Relaxed structures: R-3c LaAlO3(10-14) on F-43m ScPtSb(110)

2 cells of LaAlO3(10-14) on 3 of ScPtSb(110), with [20-2-1] along [1-1-2]; the film is strained by +2.7% and +2.6% in the plane and −1.1% along its normal. The learned potential PET-MAD placed the film on the substrate, for up to three pairs of terminations. DFT then relaxed up to 6 Å on each side of the interface, with the rest of the substrate held and the rest of the film rigid, and the same atoms of each slab alone.

The interface (28 Al, 28 La, 84 O, 30 Pt, 30 Sb and 30 Sc atoms), relaxed in r2SCAN+rVV10:
230
Lattice="4.482 6.3384 0 -8.9639 6.3384 0 0 0 53.76" pbc="T T F"
Sb -6.72 6.236 6.84
Sb -2.238 6.236 6.84
Sb 2.244 6.236 6.84
Sc -2.238 3.084 7.12
Sc -6.72 9.422 7.12
Sc -2.238 9.422 7.12
Pt 0.001 1.497 7.203
Pt -4.481 7.836 7.203
Pt 0.001 7.836 7.203
Sb -4.482 3.183 9.272
Sb 0 3.183 9.272
Pt -2.244 4.739 9.269
Pt 2.238 4.739 9.269
Sc -4.481 6.318 9.253
Sc 0.001 6.318 9.253
Sb -4.482 9.521 9.272
Pt -2.244 11.078 9.269
Sc -4.481 12.657 9.253
Pt 0 1.585 11.504
Sc -2.241 3.169 11.504
Sc 2.241 3.169 11.504
Sb -6.723 6.338 11.504
Sb -2.241 6.338 11.504
Sb 2.241 6.338 11.504
Pt -4.482 7.923 11.504
Pt 0 7.923 11.504
Sc -2.241 9.508 11.504
Sc 0 0 13.745
Sb -4.482 3.169 13.745
Sb 0 3.169 13.745
Pt -6.723 4.754 13.745
Pt -2.241 4.754 13.745
Pt 2.241 4.754 13.745
Sc -4.482 6.338 13.745
Sc 0 6.338 13.745
Sb -4.482 9.508 13.745
Pt 0 1.585 15.986
Sc -2.241 3.169 15.986
Sc 2.241 3.169 15.986
Sb -6.723 6.338 15.986
Sb -2.241 6.338 15.986
Sb 2.241 6.338 15.986
Pt -4.482 7.923 15.986
Pt 0 7.923 15.986
Sc -2.241 9.508 15.986
Sc 0 0 18.227
Sb -4.482 3.169 18.227
Sb 0 3.169 18.227
Pt -6.723 4.754 18.227
Pt -2.241 4.754 18.227
Pt 2.241 4.754 18.227
Sc -4.482 6.338 18.227
Sc 0 6.338 18.227
Sb -4.482 9.508 18.227
Pt 0 1.585 20.468
Sc -2.241 3.169 20.468
Sc 2.241 3.169 20.468
Sb -6.723 6.338 20.468
Sb -2.241 6.338 20.468
Sb 2.241 6.338 20.468
Pt -4.482 7.923 20.468
Pt 0 7.923 20.468
Sc -2.241 9.508 20.468
Sc -0.001 0.005 22.722
Sb 0.001 3.156 22.718
Pt -2.244 4.728 22.699
Pt -6.734 4.764 22.718
Pt 2.257 4.751 22.686
Sc -4.474 6.312 22.712
Sc -0.003 6.309 22.676
Sb -4.473 9.496 22.699
Sb -0.014 9.509 22.679
Pt -0.036 7.889 24.819
Sb 2.251 6.379 24.916
Pt -4.453 7.844 24.892
Sc -6.666 9.504 24.913
Sc -2.27 9.458 24.919
Pt 0 1.601 24.984
Sc -2.298 3.143 24.966
Sb -2.213 6.243 24.988
Sb -6.744 6.374 24.995
Sb 0.07 3.3 27.011
Pt 2.17 4.769 26.963
Sb -0.079 9.484 27.084
Pt -2.384 11.058 27.077
Sc -4.406 6.117 27.151
Sc -0.087 6.497 27.203
Sb -4.558 9.407 27.226
Sc -0.035 0.071 27.427
Pt -2.108 4.661 27.421
O 0.272 1.914 28.695
O 2.999 5.936 28.78
O -4.511 6.065 29.125
O 0.37 7.017 29.124
La -2.079 1.825 29.867
Al -3.044 5.073 29.924
La 0.316 4.879 30.113
La -6.327 4.95 30.11
O -4.165 3.265 30.199
O 2.367 3.422 30.178
Al -0.736 8.012 30.234
Al -7.631 8.079 30.189
La -4.147 8.102 30.212
Al -5.405 11.354 30.214
O -8.377 6.292 30.288
O -2.057 6.695 30.268
O -1.803 4.095 31.172
O -6.239 7.329 31.197
O -2.046 9.063 31.177
O 2.441 5.89 31.337
O -4.355 10.419 31.427
O 0.295 2.425 31.484
O -4.089 5.616 31.586
O 0.146 7.379 31.677
Al -0.854 3.325 32.696
La -4.165 3.358 32.703
O 0.281 4.911 32.713
O -6.456 4.954 32.705
Al -5.298 6.507 32.742
La -1.964 6.46 32.742
La -6.465 9.662 32.749
Al -3.063 9.697 32.717
O -1.956 1.782 32.768
La -8.718 6.495 32.751
Al 1.409 6.543 32.762
O -4.191 8.113 32.777
O -2.089 4.181 33.91
O 2.598 5.595 33.944
O -6.577 7.337 33.904
O -1.866 8.79 33.904
O 0.243 2.665 34.137
O -4.066 10.486 34.12
O -4.284 5.848 34.192
O 0.453 7.252 34.224
O 0.149 0.274 35.372
La -1.949 1.759 35.369
O -4.333 3.443 35.372
La -6.431 4.928 35.369
Al -3.07 4.93 35.369
La 0.29 4.931 35.37
O -1.807 6.417 35.363
Al -7.552 8.099 35.369
La -4.192 8.101 35.37
Al -0.828 8.099 35.369
O -6.288 9.586 35.363
Al -5.31 11.268 35.369
O -1.943 3.992 36.598
O 2.387 5.671 36.602
O -6.425 7.161 36.598
O -2.095 8.84 36.602
O 0.442 2.606 36.779
O -4.04 5.775 36.779
O 0.292 7.457 36.776
O -4.19 10.627 36.776
O -1.802 1.669 38.003
La -4.188 3.353 38.01
Al -0.824 3.351 38.009
O -6.284 4.838 38.003
O 0.154 5.034 38.012
La -8.67 6.522 38.01
Al -5.306 6.521 38.009
La -1.945 6.519 38.01
Al 1.416 6.521 38.009
O -4.328 8.203 38.012
La -6.427 9.688 38.01
Al -3.066 9.69 38.009
O -2.091 4.092 39.242
O 2.543 5.583 39.239
O -6.573 7.261 39.242
O -1.939 8.752 39.239
O 0.296 2.709 39.416
O -4.186 5.879 39.416
O 0.446 7.365 39.419
O -4.035 10.535 39.419
Al -3.062 4.942 40.65
O -1.798 6.429 40.644
Al -7.544 8.111 40.65
Al -0.82 8.111 40.65
O -6.28 9.598 40.644
Al -5.301 11.28 40.65
O 0.158 0.286 40.653
La -1.941 1.771 40.65
O -4.324 3.455 40.653
La -6.423 4.94 40.65
La 0.299 4.944 40.651
La -4.183 8.113 40.651
O 2.346 5.736 41.808
O -2.136 8.905 41.808
O 0.363 2.669 41.943
O -4.119 5.838 41.943
O -2.006 4.056 41.98
O -6.488 7.225 41.98
O 0.262 7.494 42.109
O -4.22 10.663 42.109
La -1.919 6.486 43.24
La -6.401 9.656 43.24
O -1.823 1.691 43.315
La -4.128 3.354 43.312
Al -0.803 3.353 43.296
O -6.305 4.86 43.315
O 0.152 5.056 43.287
La -8.61 6.523 43.312
Al -5.285 6.522 43.296
Al 1.423 6.528 43.296
O -4.33 8.225 43.287
Al -3.059 9.697 43.296
O 2.612 5.534 44.349
O -1.87 8.703 44.349
O 0.462 2.634 44.438
O -4.02 5.803 44.438
O -1.929 4.04 44.775
O -6.411 7.21 44.775
O 0.472 7.311 44.876
O -4.01 10.48 44.876
Al 1.313 1.898 45.841
Al -3.169 5.067 45.841
Al -0.949 8.159 45.811
Al -5.431 11.328 45.811
O -4.232 3.415 45.863
O -8.714 6.584 45.863
La -1.786 1.666 46.033
La -6.268 4.835 46.033
La 0.387 4.879 45.962
O -1.773 6.403 45.956
La -4.095 8.048 45.962
O -6.255 9.572 45.956
O 2.325 5.846 46.894
O -2.157 9.015 46.894
O 0.109 2.752 46.951
O -4.373 5.921 46.951

The strained slab of R-3c LaAlO3(10-14) alone (28 Al, 28 La and 84 O atoms), relaxed in r2SCAN+rVV10:
140
Lattice="4.482 6.3384 0 -8.9639 6.3384 0 0 0 32" pbc="T T F"
O 0.094 2.682 7.116
O 2.281 5.799 7.058
O -4.388 5.851 7.116
O -2.201 8.968 7.058
La -1.836 1.617 7.96
La -6.318 4.786 7.96
La 0.347 4.837 8.034
O -1.788 6.352 8.043
La -4.135 8.006 8.034
O -6.27 9.521 8.043
O -4.263 3.332 8.129
O -8.745 6.501 8.129
Al -3.184 4.998 8.188
Al 3.478 4.952 8.16
Al -1.004 8.121 8.16
Al -7.666 8.167 8.188
O -1.903 3.937 9.129
O -6.385 7.106 9.129
O 0.391 7.291 9.21
O -4.091 10.46 9.21
O 2.512 5.502 9.566
O -1.97 8.671 9.566
O 0.495 2.516 9.654
O -3.987 5.685 9.654
O -1.838 1.631 10.675
La -4.183 3.258 10.689
Al -0.843 3.3 10.708
O -6.32 4.801 10.675
O 0.119 4.992 10.712
La -8.665 6.427 10.689
Al -5.324 6.469 10.708
Al 1.413 6.457 10.707
O -4.363 8.161 10.712
Al -3.069 9.626 10.707
La -1.924 6.462 10.765
La -6.406 9.631 10.765
O -2.145 4.068 11.892
O -6.627 7.237 11.892
O 0.352 7.366 12.014
O -4.13 10.535 12.014
O 2.444 5.586 12.059
O -2.038 8.755 12.059
O 0.213 2.691 12.193
O -4.269 5.86 12.193
O 0.139 0.231 13.363
La -1.96 1.716 13.36
O -4.343 3.4 13.363
La -6.442 4.885 13.36
Al -3.081 4.887 13.36
La 0.28 4.889 13.361
O -1.817 6.374 13.354
Al -7.562 8.056 13.36
La -4.202 8.058 13.361
Al -0.838 8.056 13.36
O -6.299 9.543 13.354
Al -5.32 11.225 13.36
O -1.953 3.949 14.589
O 2.377 5.628 14.592
O -6.435 7.119 14.589
O -2.105 8.797 14.592
O 0.432 2.563 14.77
O -4.05 5.732 14.77
O 0.282 7.415 14.767
O -4.2 10.584 14.767
O -1.813 1.626 15.994
La -4.198 3.31 16.001
Al -0.834 3.308 16
O -6.295 4.796 15.994
O 0.143 4.991 16.003
La -8.68 6.479 16.001
Al -5.316 6.478 16
La -1.955 6.476 16.001
Al 1.406 6.478 16
O -4.339 8.16 16.003
La -6.437 9.645 16.001
Al -3.076 9.647 16
O -2.101 4.049 17.233
O 2.533 5.54 17.23
O -6.583 7.219 17.233
O -1.949 8.709 17.23
O 0.286 2.667 17.407
O -4.196 5.836 17.407
O 0.436 7.323 17.41
O -4.046 10.492 17.41
O 0.147 0.243 18.644
La -1.951 1.728 18.641
O -4.334 3.412 18.644
La -6.433 4.897 18.641
Al -3.072 4.899 18.64
La 0.288 4.901 18.642
O -1.808 6.386 18.635
Al -7.554 8.068 18.64
La -4.194 8.07 18.642
Al -0.83 8.068 18.64
O -6.29 9.556 18.635
Al -5.312 11.238 18.64
O 2.336 5.693 19.799
O -2.146 8.863 19.799
O 0.353 2.626 19.934
O -4.129 5.795 19.934
O -2.017 4.013 19.971
O -6.499 7.182 19.971
O 0.252 7.451 20.1
O -4.23 10.621 20.1
La -1.929 6.444 21.231
La -6.411 9.613 21.231
O -1.833 1.648 21.306
La -4.138 3.311 21.303
Al -0.813 3.31 21.287
O -6.315 4.817 21.306
O 0.142 5.013 21.278
La -8.62 6.481 21.303
Al -5.295 6.479 21.287
Al 1.413 6.485 21.287
O -4.34 8.182 21.278
Al -3.069 9.654 21.287
O 2.601 5.491 22.34
O -1.881 8.661 22.34
O 0.451 2.591 22.428
O -4.031 5.761 22.428
O -1.94 3.998 22.766
O -6.422 7.167 22.766
O 0.462 7.268 22.867
O -4.02 10.438 22.867
Al 1.303 1.855 23.832
Al -3.179 5.024 23.832
Al -0.96 8.116 23.802
Al -5.441 11.286 23.802
O -4.243 3.372 23.854
O -1.783 6.36 23.947
O -8.725 6.541 23.854
O -6.265 9.529 23.947
La -1.796 1.623 24.024
La -6.278 4.792 24.024
La 0.376 4.836 23.953
La -4.106 8.005 23.953
O 0.098 2.709 24.942
O 2.315 5.803 24.885
O -4.384 5.879 24.942
O -2.167 8.972 24.885

The interface (28 Al, 28 La, 84 O, 30 Pt, 30 Sb and 30 Sc atoms), relaxed in r2SCAN+rVV10:
230
Lattice="4.482 6.3384 0 -8.9639 6.3384 0 0 0 53.76" pbc="T T F"
Sb -6.72 6.236 6.827
Sb -2.238 6.236 6.827
Sb 2.244 6.236 6.827
Sc -2.238 3.084 7.106
Sc -6.72 9.422 7.106
Sc -2.238 9.422 7.106
Pt 0.001 1.497 7.189
Pt -4.481 7.836 7.189
Pt 0.001 7.836 7.189
Sc -4.481 6.318 9.239
Sc 0.001 6.318 9.239
Sc -4.481 12.657 9.239
Sb -4.482 3.183 9.258
Sb 0 3.183 9.258
Pt -2.244 4.739 9.255
Pt 2.238 4.739 9.255
Sb -4.482 9.521 9.258
Pt -2.244 11.078 9.255
Pt 0 1.585 11.491
Sc -2.241 3.169 11.491
Sc 2.241 3.169 11.491
Sb -6.723 6.338 11.491
Sb -2.241 6.338 11.491
Sb 2.241 6.338 11.491
Pt -4.482 7.923 11.491
Pt 0 7.923 11.491
Sc -2.241 9.508 11.491
Sc 0 0 13.732
Sb -4.482 3.169 13.732
Sb 0 3.169 13.732
Pt -6.723 4.754 13.732
Pt -2.241 4.754 13.732
Pt 2.241 4.754 13.732
Sc -4.482 6.338 13.732
Sc 0 6.338 13.732
Sb -4.482 9.508 13.732
Pt 0 1.585 15.973
Sc -2.241 3.169 15.973
Sc 2.241 3.169 15.973
Sb -6.723 6.338 15.973
Sb -2.241 6.338 15.973
Sb 2.241 6.338 15.973
Pt -4.482 7.923 15.973
Pt 0 7.923 15.973
Sc -2.241 9.508 15.973
Sc 0 0 18.214
Sb -4.482 3.169 18.214
Sb 0 3.169 18.214
Pt -6.723 4.754 18.214
Pt -2.241 4.754 18.214
Pt 2.241 4.754 18.214
Sc -4.482 6.338 18.214
Sc 0 6.338 18.214
Sb -4.482 9.508 18.214
Pt 0 1.585 20.455
Sc -2.241 3.169 20.455
Sc 2.241 3.169 20.455
Sb -6.723 6.338 20.455
Sb -2.241 6.338 20.455
Sb 2.241 6.338 20.455
Pt -4.482 7.923 20.455
Pt 0 7.923 20.455
Sc -2.241 9.508 20.455
Sc -4.484 6.298 22.64
Sc -0.014 0.017 22.749
Sb -4.465 3.185 22.652
Sb 0.035 3.151 22.739
Pt -2.207 4.738 22.679
Pt 2.251 4.765 22.735
Sc 0.031 6.321 22.692
Sb -4.51 9.509 22.655
Pt -2.264 11.101 22.659
Pt -4.506 7.858 24.778
Pt 0.064 7.91 24.813
Sc -2.261 9.419 24.799
Sc -2.188 3.182 24.937
Sb -6.751 6.371 24.905
Sb -2.224 6.372 24.898
Pt 0.028 1.6 25.039
Sb 2.317 6.359 25.045
Sc 2.236 3.208 25.064
Pt -2.221 10.899 26.828
Sb -4.391 3.243 27.024
Pt -2.159 4.789 27.041
Sb -4.464 9.346 27.023
Sc -4.52 6.247 27.074
Sc 0.004 6.536 27.194
Pt 2.071 4.936 27.303
Sb -0.032 3.148 27.425
Sc -8.808 6.238 27.648
O -7.381 7.1 28.863
O -4.705 6.048 29.036
O -0.163 7.224 29.078
O -4.482 11.046 29.075
La -2.59 1.84 30.057
La -6.864 5.047 30.091
La -4.852 8.239 30.102
Al 0.88 1.783 30.181
O -4.85 3.499 30.247
La -0.292 5.013 30.172
Al 3.152 5.043 30.22
Al -3.692 5.149 30.24
O -0.637 0.549 30.322
O 2.183 3.298 30.26
O -2.358 6.507 30.29
Al -1.282 8.094 30.256
O -2.687 8.954 31.203
O -2.5 4.085 31.252
O 1.749 5.744 31.307
O -0.137 2.828 31.382
O -7.047 7.256 31.493
O -4.641 5.892 31.589
O -0.254 7.568 31.628
O -4.761 10.774 31.605
O -2.332 1.758 32.732
Al -1.351 3.422 32.737
La -0.25 0.293 32.8
La 1.996 3.449 32.77
La -4.729 3.457 32.805
O -6.814 4.89 32.808
O -0.441 5.139 32.811
Al -5.85 6.599 32.82
La -2.518 6.638 32.811
Al 0.842 6.633 32.793
O -4.883 8.318 32.794
Al -3.649 9.825 32.768
O -0.149 2.726 34.04
O -2.571 4.113 34.075
O 1.921 5.725 34.081
O -4.64 5.932 34.117
O -0.142 7.521 34.139
O -2.546 8.868 34.053
O -4.642 10.688 34.132
O -7.016 7.277 34.158
O -0.392 0.38 35.429
La -2.492 1.864 35.427
Al 0.868 1.863 35.426
O 2.128 3.346 35.42
O -4.874 3.55 35.429
La -6.974 5.033 35.427
Al -3.614 5.032 35.426
La -0.254 5.034 35.427
Al 3.109 5.033 35.426
O -2.354 6.515 35.42
La -4.736 8.203 35.427
Al -1.373 8.202 35.426
O -0.253 2.81 36.659
O -4.734 5.979 36.659
O -0.113 7.452 36.656
O -4.595 10.621 36.656
O -2.635 4.19 36.833
O 1.989 5.665 36.836
O -7.117 7.359 36.833
O -2.493 8.835 36.836
La -0.259 0.274 38.068
O -2.358 1.755 38.061
La -4.741 3.443 38.068
Al -1.377 3.442 38.066
La 1.986 3.442 38.067
O -6.84 4.925 38.061
O -0.396 5.128 38.07
Al -5.859 6.612 38.066
La -2.496 6.612 38.067
Al 0.864 6.61 38.066
O -4.878 8.297 38.07
Al -3.618 9.78 38.066
O -0.117 2.692 39.296
O -4.599 5.861 39.296
O -0.257 7.558 39.299
O -4.739 10.727 39.299
O -2.497 4.075 39.477
O 1.842 5.768 39.474
O -6.979 7.244 39.477
O -2.639 8.938 39.474
O -0.401 0.368 40.71
La -2.5 1.852 40.708
Al 0.86 1.851 40.707
O 2.119 3.334 40.701
O -4.883 3.538 40.71
La -6.982 5.021 40.708
Al -3.622 5.02 40.707
La -0.263 5.022 40.708
Al 3.1 5.021 40.707
O -2.362 6.503 40.701
La -4.745 8.191 40.708
Al -1.382 8.19 40.707
O -2.51 4.096 41.957
O 1.858 5.753 41.957
O -6.992 7.265 41.957
O -2.624 8.922 41.957
O -0.153 2.71 42.086
O -4.635 5.879 42.086
O -0.236 7.515 42.085
O -4.718 10.684 42.085
La -0.264 0.266 43.344
La -4.746 3.435 43.344
La 1.98 3.431 43.343
La -2.501 6.601 43.343
O -2.374 1.77 43.362
Al -1.398 3.451 43.353
O -6.856 4.939 43.362
O -0.376 5.112 43.369
Al -5.88 6.62 43.353
Al 0.882 6.591 43.351
O -4.858 8.281 43.369
Al -3.6 9.76 43.351
O -2.667 4.241 44.438
O 2.054 5.661 44.436
O -7.149 7.41 44.438
O -2.427 8.831 44.436
O -0.286 2.781 44.921
O -4.768 5.95 44.921
O -0.116 7.418 44.925
O -4.598 10.587 44.925
Al 1.053 1.717 45.919
Al -3.429 4.887 45.919
Al 2.916 5.155 45.918
Al -1.566 8.324 45.918
O -0.333 0.346 45.996
O 2.083 3.39 45.993
O -4.815 3.516 45.996
O -2.399 6.559 45.993
La -2.458 1.857 46.054
La -6.94 5.027 46.054
La -0.265 5.061 46.053
La -4.747 8.23 46.053
O -2.232 4.007 46.985
O 1.686 5.988 46.983
O -6.714 7.176 46.985
O -2.796 9.157 46.983

The strained slab of R-3c LaAlO3(10-14) alone (28 Al, 28 La and 84 O atoms), relaxed in r2SCAN+rVV10:
140
Lattice="4.482 6.3384 0 -8.9639 6.3384 0 0 0 32" pbc="T T F"
O -0.471 2.869 7.079
O -4.953 6.038 7.079
O 0.085 7.231 7.079
O -4.397 10.401 7.079
La -2.444 1.832 8
La -6.926 5.001 8
La -0.236 5.025 7.999
La -4.718 8.194 7.999
O -0.287 0.316 8.069
Al 0.724 1.998 8.141
O 2.097 3.383 8.065
O -4.769 3.485 8.069
Al 3.346 4.896 8.141
Al -3.758 5.168 8.141
O -2.385 6.552 8.065
Al -1.136 8.065 8.141
O -2.407 4.111 9.129
O 1.898 5.816 9.129
O -6.889 7.28 9.129
O -2.584 8.986 9.128
O -0.036 2.634 9.624
O -4.518 5.803 9.624
O -0.286 7.559 9.624
O -4.767 10.728 9.624
La -0.209 0.281 10.719
O -2.33 1.777 10.682
Al -1.303 3.433 10.71
La 2.038 3.446 10.72
La -4.69 3.45 10.719
O -6.812 4.946 10.683
O -0.327 5.115 10.69
Al -5.785 6.602 10.71
La -2.444 6.615 10.72
Al 0.892 6.635 10.71
O -4.809 8.284 10.69
Al -3.59 9.804 10.71
O -2.553 4.178 11.968
O 2.013 5.711 11.97
O -7.034 7.348 11.968
O -2.469 8.88 11.97
O -0.19 2.794 12.102
O -4.672 5.963 12.102
O -0.08 7.48 12.1
O -4.562 10.649 12.1
O -0.344 0.384 13.363
La -2.443 1.867 13.36
Al 0.916 1.866 13.36
O 2.176 3.349 13.354
O -4.826 3.553 13.363
La -6.926 5.037 13.36
Al -3.565 5.035 13.36
La -0.206 5.037 13.361
Al 3.157 5.037 13.36
O -2.306 6.519 13.354
La -4.688 8.206 13.361
Al -1.325 8.206 13.36
O -0.204 2.814 14.592
O -4.686 5.983 14.592
O -0.065 7.456 14.589
O -4.547 10.625 14.589
O -2.587 4.193 14.767
O 2.037 5.669 14.77
O -7.069 7.363 14.767
O -2.445 8.838 14.77
La -0.211 0.277 16.001
O -2.31 1.759 15.994
La -4.692 3.447 16.001
Al -1.329 3.446 16
La 2.034 3.446 16.001
O -6.792 4.928 15.994
O -0.348 5.132 16.003
Al -5.811 6.615 16
La -2.448 6.615 16.001
Al 0.912 6.614 16
O -4.83 8.301 16.003
Al -3.57 9.783 16
O -0.069 2.696 17.23
O -4.551 5.865 17.23
O -0.209 7.562 17.233
O -4.691 10.731 17.233
O -2.449 4.078 17.41
O 1.891 5.772 17.407
O -6.931 7.248 17.41
O -2.591 8.941 17.407
O -0.352 0.372 18.643
La -2.452 1.855 18.641
Al 0.908 1.854 18.64
O 2.168 3.337 18.635
O -4.835 3.541 18.643
La -6.934 5.025 18.641
Al -3.574 5.024 18.64
La -0.215 5.025 18.642
Al 3.148 5.024 18.64
O -2.314 6.507 18.635
La -4.697 8.194 18.642
Al -1.333 8.194 18.64
O -2.462 4.1 19.89
O 1.906 5.756 19.89
O -6.944 7.269 19.89
O -2.576 8.926 19.89
O -0.105 2.713 20.02
O -4.587 5.883 20.02
O -0.188 7.518 20.018
O -4.67 10.688 20.018
La -0.216 0.27 21.277
O -2.326 1.773 21.296
La -4.698 3.439 21.277
La 2.029 3.435 21.277
Al -1.35 3.454 21.286
O -6.808 4.942 21.296
O -0.328 5.116 21.303
Al -5.832 6.623 21.286
La -2.453 6.604 21.277
Al 0.93 6.595 21.285
O -4.81 8.285 21.303
Al -3.551 9.764 21.285
O -2.619 4.245 22.371
O 2.103 5.665 22.37
O -7.101 7.414 22.371
O -2.379 8.834 22.37
O -0.238 2.785 22.855
O -4.72 5.954 22.855
O -0.067 7.422 22.859
O -4.549 10.591 22.859
O -0.285 0.35 23.93
Al 1.101 1.721 23.852
O 2.131 3.393 23.927
O -4.767 3.519 23.93
Al -3.381 4.89 23.852
Al 2.964 5.159 23.851
O -2.351 6.562 23.927
Al -1.518 8.328 23.851
La -2.41 1.861 23.988
La -6.892 5.03 23.988
La -0.217 5.065 23.986
La -4.699 8.234 23.986
O -2.184 4.01 24.919
O 1.734 5.992 24.917
O -6.666 7.179 24.919
O -2.748 9.161 24.917

The interface (28 Al, 28 La, 84 O, 30 Pt, 30 Sb and 30 Sc atoms), relaxed in r2SCAN+rVV10:
230
Lattice="4.482 6.3384 0 -8.9639 6.3384 0 0 0 53.76" pbc="T T F"
Sb -6.72 6.236 6.853
Sb -2.238 6.236 6.853
Sb 2.244 6.236 6.853
Sc -2.238 3.084 7.133
Sc -6.72 9.422 7.133
Sc -2.238 9.422 7.133
Pt 0.001 1.497 7.215
Pt -4.481 7.836 7.215
Pt 0.001 7.836 7.215
Sb -4.482 3.183 9.285
Sb 0 3.183 9.285
Pt -2.244 4.739 9.282
Pt 2.238 4.739 9.282
Sc -4.481 6.318 9.265
Sc 0.001 6.318 9.265
Sb -4.482 9.521 9.285
Pt -2.244 11.078 9.282
Sc -4.481 12.657 9.265
Pt 0 1.585 11.517
Sc -2.241 3.169 11.517
Sc 2.241 3.169 11.517
Sb -6.723 6.338 11.517
Sb -2.241 6.338 11.517
Sb 2.241 6.338 11.517
Pt -4.482 7.923 11.517
Pt 0 7.923 11.517
Sc -2.241 9.508 11.517
Sc 0 0 13.758
Sb -4.482 3.169 13.758
Sb 0 3.169 13.758
Pt -6.723 4.754 13.758
Pt -2.241 4.754 13.758
Pt 2.241 4.754 13.758
Sc -4.482 6.338 13.758
Sc 0 6.338 13.758
Sb -4.482 9.508 13.758
Pt 0 1.585 15.999
Sc -2.241 3.169 15.999
Sc 2.241 3.169 15.999
Sb -6.723 6.338 15.999
Sb -2.241 6.338 15.999
Sb 2.241 6.338 15.999
Pt -4.482 7.923 15.999
Pt 0 7.923 15.999
Sc -2.241 9.508 15.999
Sc 0 0 18.24
Sb -4.482 3.169 18.24
Sb 0 3.169 18.24
Pt -6.723 4.754 18.24
Pt -2.241 4.754 18.24
Pt 2.241 4.754 18.24
Sc -4.482 6.338 18.24
Sc 0 6.338 18.24
Sb -4.482 9.508 18.24
Pt 0 1.585 20.481
Sc -2.241 3.169 20.481
Sc 2.241 3.169 20.481
Sb -6.723 6.338 20.481
Sb -2.241 6.338 20.481
Sb 2.241 6.338 20.481
Pt -4.482 7.923 20.481
Pt 0 7.923 20.481
Sc -2.241 9.508 20.481
Sb -0.011 3.17 22.693
Pt 2.256 4.727 22.705
Pt -6.704 4.761 22.735
Pt -2.271 4.761 22.711
Sc -0.003 6.285 22.67
Sb -0.015 9.498 22.689
Sc -4.464 12.648 22.704
Sc -4.496 6.356 22.772
Sb -4.455 9.489 22.757
Pt 0.012 1.548 24.841
Pt -0.017 7.847 24.821
Sc -2.288 3.102 24.893
Sc 2.218 3.138 24.941
Sb -6.678 6.32 25.048
Sb 2.242 6.33 24.958
Sb -2.28 6.392 24.965
Sc -2.158 9.548 25.03
Pt -4.464 7.97 25.071
Pt -2.332 4.676 26.97
Sb -0.011 3.154 27.095
Pt 2.318 4.663 27.083
Sb -0.031 9.312 27.137
Sb -4.37 9.696 27.099
Sc 0.041 0.172 27.235
Sc -0.047 6.179 27.15
Pt -6.719 4.97 27.482
Sc -4.514 6.381 27.671
O -4.525 8.344 28.769
O -0.181 5.737 29.126
O -0.065 0.569 29.197
O -4.291 3.647 29.492
O -4.324 6.204 29.936
La -6.903 7.906 29.999
Al -5.703 4.606 30.076
La -2.311 4.674 30.077
La -4.497 11.052 30.184
O -0.049 3.07 30.305
Al 0.937 4.825 30.271
O 2.071 6.383 30.339
Al -3.529 7.902 30.276
La -0.064 7.888 30.262
Al -1.137 1.447 30.365
O -2.477 9.454 30.367
O 2.305 3.858 31.164
O -6.878 5.757 31.21
O -2.419 2.48 31.304
O -2.212 7.001 31.282
O -4.669 8.435 31.561
O -0.019 5.35 31.735
O -0.261 0.762 31.769
O -4.85 4.054 31.836
O -4.45 10.918 32.748
La -0.1 3.124 32.846
Al -3.49 3.15 32.845
La -4.596 6.241 32.81
Al -7.935 6.305 32.824
Al -1.238 6.258 32.836
O -0.019 7.813 32.837
Al -5.721 9.413 32.784
O -2.451 4.759 32.856
La 2.124 6.299 32.876
O -6.97 7.965 32.861
La -2.334 9.454 32.86
O -2.182 2.301 34.011
O 2.1 4.072 33.982
O -6.663 5.476 33.992
O -2.395 7.215 34.013
O -4.747 8.642 34.244
O -0.052 0.515 34.307
O -4.517 3.715 34.333
O -0.272 5.481 34.294
Al -1.229 1.51 35.473
O 0.031 2.993 35.467
Al -5.711 4.679 35.473
La -2.352 4.681 35.474
Al 1.012 4.68 35.473
O -4.451 6.162 35.467
O 1.993 6.366 35.476
Al -3.47 7.849 35.473
La -0.107 7.85 35.474
La -6.834 7.85 35.474
O -2.489 9.535 35.476
La -4.589 11.019 35.474
O -2.35 2.458 36.706
O 2.272 3.93 36.703
O -6.832 5.627 36.706
O -2.21 7.099 36.703
O -0.251 0.668 36.88
O -4.732 3.837 36.88
O -0.108 5.313 36.883
O -4.59 8.482 36.883
Al -3.475 3.09 38.114
La -0.111 3.09 38.114
O -2.494 4.775 38.117
Al -7.957 6.259 38.114
La -4.593 6.259 38.114
Al -1.233 6.258 38.114
La 2.126 6.259 38.115
O 0.027 7.741 38.108
O -6.976 7.945 38.117
Al -5.715 9.427 38.114
La -2.356 9.429 38.115
O -4.455 10.91 38.108
O -2.215 2.339 39.343
O 2.128 4.036 39.346
O -6.697 5.509 39.343
O -2.354 7.205 39.346
O -0.112 0.553 39.524
O -4.594 3.722 39.524
O -0.255 5.415 39.521
O -4.737 8.585 39.521
O 0.022 2.981 40.748
O -4.46 6.15 40.748
Al -1.237 1.498 40.754
Al -5.719 4.667 40.754
La -2.36 4.669 40.755
Al 1.003 4.668 40.754
O 1.984 6.354 40.757
La -6.842 7.838 40.755
Al -3.479 7.837 40.754
La -0.115 7.837 40.755
O -2.498 9.523 40.757
La -4.597 11.007 40.755
O -2.446 2.466 41.902
O 2.316 3.845 41.903
O -6.928 5.635 41.902
O -2.166 7.014 41.903
O -0.289 0.714 42.231
O -4.771 3.883 42.231
O -0.051 5.297 42.23
O -4.533 8.466 42.23
Al -3.479 3.076 43.396
La -0.108 3.07 43.385
O -2.454 4.725 43.416
Al -7.961 6.245 43.396
La -4.59 6.24 43.385
Al -1.241 6.247 43.396
La 2.108 6.256 43.384
O -0.029 7.763 43.413
O -6.936 7.894 43.416
Al -5.723 9.416 43.396
La -2.374 9.425 43.384
O -4.511 10.932 43.413
O -2.187 2.232 44.428
O 2.016 4.016 44.429
O -6.669 5.401 44.428
O -2.466 7.185 44.429
O -0.05 0.565 45.011
O -4.532 3.734 45.011
O -0.268 5.472 45.007
O -4.75 8.641 45.007
Al -1.416 1.62 45.937
Al 1.184 4.537 45.937
Al -5.898 4.79 45.937
Al -3.298 7.707 45.937
O -0.057 3.014 46.008
O -4.539 6.183 46.008
O 2.042 6.282 46.012
O -2.44 9.451 46.012
La -2.395 4.668 46.1
La -6.877 7.837 46.1
La -0.101 7.801 46.102
La -4.583 10.97 46.102
O -2.607 2.492 47.005
O 2.401 3.702 47.006
O -7.09 5.662 47.005
O -2.08 6.871 47.006
